Relaxed surfaces of LiS2TiC2TaZr (R-3m)

Miller indices refer to the conventional cell with roughly a = 3.3 Å, c = 68.6 Å. A slab's termination, or an adsorbate's site, needn't be the most stable one. Unless it was free, the lattice is the bulk crystal's, which may come from another functional.

A (0001) slab (8 C, 4 Li, 8 S, 4 Ta, 4 Ti and 4 Zr atoms), relaxed in r2SCAN:
32
Lattice="3.3112 0 0 0 5.7352 0 0 0 37.8927" pbc="T T F"
Li 0 0.01 7.924
S 1.656 4.757 9.144
S 0 1.925 9.158
Ti 0 0.018 10.743
Ti 1.656 2.844 10.707
C 1.656 0.956 11.813
C 0 3.821 11.803
Ta 0 1.916 13.068
Ta 1.656 4.772 13.065
C 1.656 2.868 14.32
C 0 5.734 14.32
Zr 1.656 0.956 15.572
Zr 0 3.824 15.572
S 0 1.912 17.307
S 1.656 4.78 17.309
Li 1.656 0.956 18.946
Li 0 3.823 18.946
S 0 0 20.585
S 1.656 2.867 20.584
Zr 1.656 0.956 22.321
Zr 0 3.823 22.321
C 0 1.913 23.573
C 1.656 4.779 23.573
Ta 1.656 2.875 24.828
Ta 0 5.731 24.825
C 1.656 0.956 26.08
C 0 3.826 26.09
Ti 0 1.894 27.149
Ti 1.656 4.803 27.186
S 1.656 2.89 28.749
S 0 5.722 28.735
Li 0 1.902 29.968

A (0001) slab (4 C, 2 Li, 4 S, 2 Ta, 2 Ti and 2 Zr atoms), relaxed in r2SCAN with the first 9 atoms held:
16
Lattice="3.3112 0 0 -1.6556 2.8676 0 0 0 36.2348" pbc="T T F"
C 1.656 0.956 11.81
Ta 0 1.912 13.065
C 0 0 14.32
Zr 1.656 0.956 15.572
S 0 1.912 17.308
Li 1.656 0.956 18.946
S 0 0 20.585
Zr 1.656 0.956 22.321
C 0 1.912 23.573
Li 0 0 7.851
S 0 1.912 9.124
Ti 0 0 10.773
Ta 0 0 24.832
C 1.656 0.956 26.079
Ti 0 1.912 27.258
S 0 0 28.738

A (0 1 -1 20) slab (20 C, 10 Li, 20 S, 10 Ta, 10 Ti and 10 Zr atoms), relaxed in r2SCAN with the first 20 atoms held:
80
Lattice="3.3112 0 0 0 29.8253 0 0 0 24.6385" pbc="T T F"
S 1.656 3.239 10.535
S 1.656 18.137 10.523
S 0 6.367 11.902
S 0 21.295 11.915
C 0 24.556 12.147
Ti 1.656 23.109 12.185
Ta 1.656 26.132 12.218
Li 0 3.884 12.319
Zr 1.656 8.312 12.281
Li 0 18.797 12.319
C 0 27.708 12.288
C 0 9.886 12.35
Ta 1.656 11.462 12.42
Zr 1.656 29.282 12.357
C 0 13.038 12.491
Ti 1.656 14.484 12.454
S 0 1.401 12.736
S 0 16.299 12.724
S 1.656 4.529 14.103
S 1.656 19.457 14.116
S 0 10.195 7.292
S 0 25.027 7.401
S 0 5.019 7.79
C 0 1.464 7.909
Li 0 7.693 7.867
Zr 1.656 12.046 7.878
S 0 19.815 7.921
Li 0 22.535 7.949
Ti 1.656 26.722 7.945
C 0 28.176 7.85
Zr 1.656 3.043 8.003
C 0 13.585 7.958
Ta 1.656 29.692 8.062
C 0 16.59 8.173
Ti 1.656 18.013 8.226
Ta 1.656 15.062 8.277
S 1.656 8.204 9.595
S 1.656 23.103 9.655
Li 1.656 5.692 9.797
Li 1.656 20.588 9.865
Zr 0 10.15 10.039
Ti 0 24.916 9.993
C 1.656 26.357 9.981
C 1.656 11.708 10.098
Ta 0 27.948 10.107
C 1.656 29.511 10.129
Zr 0 1.277 10.241
Ta 0 13.277 10.282
C 1.656 14.837 10.347
Ti 0 16.282 10.376
Ti 0 21.312 14.262
C 1.656 22.757 14.292
Zr 0 6.492 14.398
Ta 0 24.316 14.357
C 1.656 8.083 14.509
Ta 0 9.645 14.531
C 1.656 25.886 14.54
Ti 0 12.678 14.645
Zr 0 27.444 14.6
C 1.656 11.236 14.658
Li 1.656 2.076 14.842
Li 1.656 17.006 14.774
S 1.656 14.491 14.984
S 1.656 29.389 15.043
Ti 1.656 19.581 16.412
Ta 1.656 22.532 16.361
C 0 21.004 16.465
Zr 1.656 4.725 16.636
Ta 1.656 7.902 16.576
C 0 6.304 16.729
Ti 1.656 10.871 16.694
Li 0 15.059 16.69
S 0 17.779 16.718
C 0 24.009 16.681
Li 0 0.076 16.771
S 0 2.75 16.849
C 0 9.418 16.788
Zr 1.656 25.547 16.761
S 0 12.567 17.238
S 0 27.399 17.347

A (0001) slab with H added as an adsorbate (16 C, 1 H, 8 Li, 16 S, 8 Ta, 8 Ti and 8 Zr atoms), relaxed in r2SCAN with the first 54 atoms held:
65
Lattice="3.3112 5.7352 0 -3.3112 5.7352 0 0 0 37.8927" pbc="T T F"
Li 0 0.01 6.674
Li 0 5.745 6.674
S 0 1.925 7.908
S -1.656 4.757 7.894
S 1.656 4.757 7.894
S 0 7.66 7.908
Ti 0 0.018 9.493
Ti 0 5.753 9.493
Ti -1.656 8.579 9.457
Ti 1.656 8.579 9.457
C 0 3.821 10.553
C -1.656 6.691 10.563
C 1.656 6.691 10.563
C 0 9.556 10.553
Ta 0 1.916 11.818
Ta -1.656 4.772 11.815
Ta 1.656 4.772 11.815
Ta 0 7.651 11.818
C -1.656 2.868 13.07
C 1.656 2.868 13.07
C 0 5.734 13.07
C 0 11.469 13.07
Zr 0 3.824 14.322
Zr -1.656 6.691 14.322
Zr 1.656 6.691 14.322
Zr 0 9.559 14.322
S 0 1.912 16.057
S -1.656 4.78 16.059
S 1.656 4.78 16.059
S 0 7.647 16.057
Li 0 3.823 17.696
Li -1.656 6.691 17.696
Li 1.656 6.691 17.696
Li 0 9.559 17.696
S 0 0 19.336
S -1.656 2.867 19.334
S 1.656 2.867 19.334
S 0 5.735 19.336
Zr 0 3.823 21.071
Zr -1.656 6.691 21.071
Zr 1.656 6.691 21.071
Zr 0 9.558 21.071
C 0 1.913 22.323
C -1.656 4.779 22.323
C 1.656 4.779 22.323
C 0 7.648 22.323
Ta -1.656 2.875 23.578
Ta 1.656 2.875 23.578
Ta 0 5.731 23.575
Ta 0 11.466 23.575
C 0 3.826 24.84
C -1.656 6.691 24.83
C 1.656 6.691 24.83
C 0 9.562 24.84
Ti -0.006 1.892 25.876
Ti -1.685 4.761 25.888
Ti 1.711 4.765 25.851
Ti -0.002 7.675 25.88
S -1.653 2.891 27.488
S 1.623 2.931 27.482
S 0.006 11.451 27.5
S -0.142 5.823 27.719
H 1.192 5.517 27.87
Li 0 1.912 28.7
Li -0.031 7.882 28.764

A (0001) slab with H added as an adsorbate (16 C, 1 H, 8 Li, 16 S, 8 Ta, 8 Ti and 8 Zr atoms), relaxed in r2SCAN with the first 54 atoms held:
65
Lattice="3.3112 5.7352 0 -3.3112 5.7352 0 0 0 37.8927" pbc="T T F"
Li 0 0.01 6.674
Li 0 5.745 6.674
S 0 1.925 7.908
S -1.656 4.757 7.894
S 1.656 4.757 7.894
S 0 7.66 7.908
Ti 0 0.018 9.493
Ti 0 5.753 9.493
Ti -1.656 8.579 9.457
Ti 1.656 8.579 9.457
C 0 3.821 10.553
C -1.656 6.691 10.563
C 1.656 6.691 10.563
C 0 9.556 10.553
Ta 0 1.916 11.818
Ta -1.656 4.772 11.815
Ta 1.656 4.772 11.815
Ta 0 7.651 11.818
C -1.656 2.868 13.07
C 1.656 2.868 13.07
C 0 5.734 13.07
C 0 11.469 13.07
Zr 0 3.824 14.322
Zr -1.656 6.691 14.322
Zr 1.656 6.691 14.322
Zr 0 9.559 14.322
S 0 1.912 16.057
S -1.656 4.78 16.059
S 1.656 4.78 16.059
S 0 7.647 16.057
Li 0 3.823 17.696
Li -1.656 6.691 17.696
Li 1.656 6.691 17.696
Li 0 9.559 17.696
S 0 0 19.336
S -1.656 2.867 19.334
S 1.656 2.867 19.334
S 0 5.735 19.336
Zr 0 3.823 21.071
Zr -1.656 6.691 21.071
Zr 1.656 6.691 21.071
Zr 0 9.558 21.071
C 0 1.913 22.323
C -1.656 4.779 22.323
C 1.656 4.779 22.323
C 0 7.648 22.323
Ta -1.656 2.875 23.578
Ta 1.656 2.875 23.578
Ta 0 5.731 23.575
Ta 0 11.466 23.575
C 0 3.826 24.84
C -1.656 6.691 24.83
C 1.656 6.691 24.83
C 0 9.562 24.84
Ti -0.003 1.915 25.878
Ti -1.656 4.767 25.886
Ti 1.656 4.759 25.854
Ti 0.003 7.65 25.878
S -1.656 2.916 27.489
S 1.656 2.909 27.483
S 0.019 5.757 27.588
S 3.293 5.757 27.588
H 1.656 5.687 27.706
Li 0.004 2.015 28.727
Li -0.004 7.75 28.727

A (0001) slab (16 C, 8 Li, 16 S, 8 Ta, 8 Ti and 8 Zr atoms), relaxed in HSE06+D4 with the first 54 atoms held:
64
Lattice="3.3112 5.7352 0 -3.3112 5.7352 0 0 0 37.8927" pbc="T T F"
Li 0 0.01 6.674
Li 0 5.745 6.674
S 0 1.925 7.908
S -1.656 4.757 7.894
S 1.656 4.757 7.894
S 0 7.66 7.908
Ti 0 0.018 9.493
Ti 0 5.753 9.493
Ti -1.656 8.579 9.457
Ti 1.656 8.579 9.457
C 0 3.821 10.553
C -1.656 6.691 10.563
C 1.656 6.691 10.563
C 0 9.556 10.553
Ta 0 1.916 11.818
Ta -1.656 4.772 11.815
Ta 1.656 4.772 11.815
Ta 0 7.651 11.818
C -1.656 2.868 13.07
C 1.656 2.868 13.07
C 0 5.734 13.07
C 0 11.469 13.07
Zr 0 3.824 14.322
Zr -1.656 6.691 14.322
Zr 1.656 6.691 14.322
Zr 0 9.559 14.322
S 0 1.912 16.057
S -1.656 4.78 16.059
S 1.656 4.78 16.059
S 0 7.647 16.057
Li 0 3.823 17.696
Li -1.656 6.691 17.696
Li 1.656 6.691 17.696
Li 0 9.559 17.696
S 0 0 19.336
S -1.656 2.867 19.334
S 1.656 2.867 19.334
S 0 5.735 19.336
Zr 0 3.823 21.071
Zr -1.656 6.691 21.071
Zr 1.656 6.691 21.071
Zr 0 9.558 21.071
C 0 1.913 22.323
C -1.656 4.779 22.323
C 1.656 4.779 22.323
C 0 7.648 22.323
Ta -1.656 2.875 23.578
Ta 1.656 2.875 23.578
Ta 0 5.731 23.575
Ta 0 11.466 23.575
C 0 3.826 24.84
C -1.656 6.691 24.83
C 1.656 6.691 24.83
C 0 9.562 24.84
Ti 0 1.889 25.868
Ti -1.656 4.807 25.91
Ti 1.656 4.807 25.91
Ti 0 7.624 25.868
S -1.656 2.887 27.447
S 1.656 2.887 27.447
S 0 5.723 27.44
S 0 11.458 27.44
Li 0 1.904 28.659
Li 0 7.639 28.659

A (0001) slab with H added as an adsorbate (16 C, 1 H, 8 Li, 16 S, 8 Ta, 8 Ti and 8 Zr atoms), relaxed in HSE06+D4 with the first 54 atoms held:
65
Lattice="3.3112 5.7352 0 -3.3112 5.7352 0 0 0 37.8927" pbc="T T F"
Li 0 0.01 6.674
Li 0 5.745 6.674
S 0 1.925 7.908
S -1.656 4.757 7.894
S 1.656 4.757 7.894
S 0 7.66 7.908
Ti 0 0.018 9.493
Ti 0 5.753 9.493
Ti -1.656 8.579 9.457
Ti 1.656 8.579 9.457
C 0 3.821 10.553
C -1.656 6.691 10.563
C 1.656 6.691 10.563
C 0 9.556 10.553
Ta 0 1.916 11.818
Ta -1.656 4.772 11.815
Ta 1.656 4.772 11.815
Ta 0 7.651 11.818
C -1.656 2.868 13.07
C 1.656 2.868 13.07
C 0 5.734 13.07
C 0 11.469 13.07
Zr 0 3.824 14.322
Zr -1.656 6.691 14.322
Zr 1.656 6.691 14.322
Zr 0 9.559 14.322
S 0 1.912 16.057
S -1.656 4.78 16.059
S 1.656 4.78 16.059
S 0 7.647 16.057
Li 0 3.823 17.696
Li -1.656 6.691 17.696
Li 1.656 6.691 17.696
Li 0 9.559 17.696
S 0 0 19.336
S -1.656 2.867 19.334
S 1.656 2.867 19.334
S 0 5.735 19.336
Zr 0 3.823 21.071
Zr -1.656 6.691 21.071
Zr 1.656 6.691 21.071
Zr 0 9.558 21.071
C 0 1.913 22.323
C -1.656 4.779 22.323
C 1.656 4.779 22.323
C 0 7.648 22.323
Ta -1.656 2.875 23.578
Ta 1.656 2.875 23.578
Ta 0 5.731 23.575
Ta 0 11.466 23.575
C 0 3.826 24.84
C -1.656 6.691 24.83
C 1.656 6.691 24.83
C 0 9.562 24.84
Ti -0.006 1.891 25.848
Ti 1.705 4.77 25.827
Ti -0.002 7.671 25.849
Ti -1.681 4.764 25.86
S -1.652 2.891 27.439
S 1.627 2.928 27.434
S 0.009 11.449 27.452
S -0.143 5.826 27.655
H 1.182 5.492 27.823
Li 0.001 1.91 28.641
Li -0.027 7.878 28.706
